Relaxed surfaces of GdFeO3 (Pnma)

Miller indices refer to the conventional cell with roughly a = 5.6 Å, b = 7.7 Å, c = 5.3 Å. A slab's termination, or an adsorbate's site, needn't be the most stable one. Unless it was free, the lattice is the bulk crystal's, which may come from another functional.

A (100) slab with NH3 added as an adsorbate (Fe8Gd8H3NO24), relaxed in r2SCAN with the first 28 atoms held:
44
Lattice="5.3323 0 0 0 7.6565 0 0 0 26.0354" pbc="T T F"
O 3.579 3.969 6.688
O 3.574 7.51 6.688
Gd 2.817 1.91 7.33
O 0.52 5.744 7.274
Fe 5.213 3.967 7.644
Fe 5.21 7.52 7.64
O 5.027 1.914 7.652
Gd 2.693 5.734 7.784
O 1.594 0.381 8.645
O 1.597 3.447 8.647
O 4.318 4.247 9.323
O 4.319 7.239 9.322
Gd 0.158 1.916 9.958
O 2.11 5.743 10.133
Fe 2.656 3.866 10.33
Fe 2.653 7.619 10.318
O 3.218 1.915 10.428
Gd 5.264 5.742 10.824
O 1.068 0.403 11.474
O 1.067 3.427 11.476
O 3.735 4.231 12.061
O 3.733 7.255 12.06
Gd 2.598 1.913 12.712
O 0.552 5.743 13.108
Fe 5.322 0.038 13.205
Fe 5.32 3.791 13.217
O 4.776 1.915 13.403
Gd 2.824 5.744 13.577
O 1.652 0.422 14.217
O 1.653 3.406 14.218
O 4.263 4.201 14.889
O 4.266 7.285 14.888
Gd 0.043 1.906 15.743
Fe 2.555 0.137 15.888
Fe 2.552 3.694 15.892
O 2.368 5.742 15.898
Gd 0.121 5.738 16.223
O 3.209 1.915 16.282
O 0.94 0.16 16.873
O 0.935 3.663 16.873
H 3.216 5.76 18.277
N 4.216 5.746 18.457
H 4.424 4.917 19.003
H 4.446 6.561 19.013
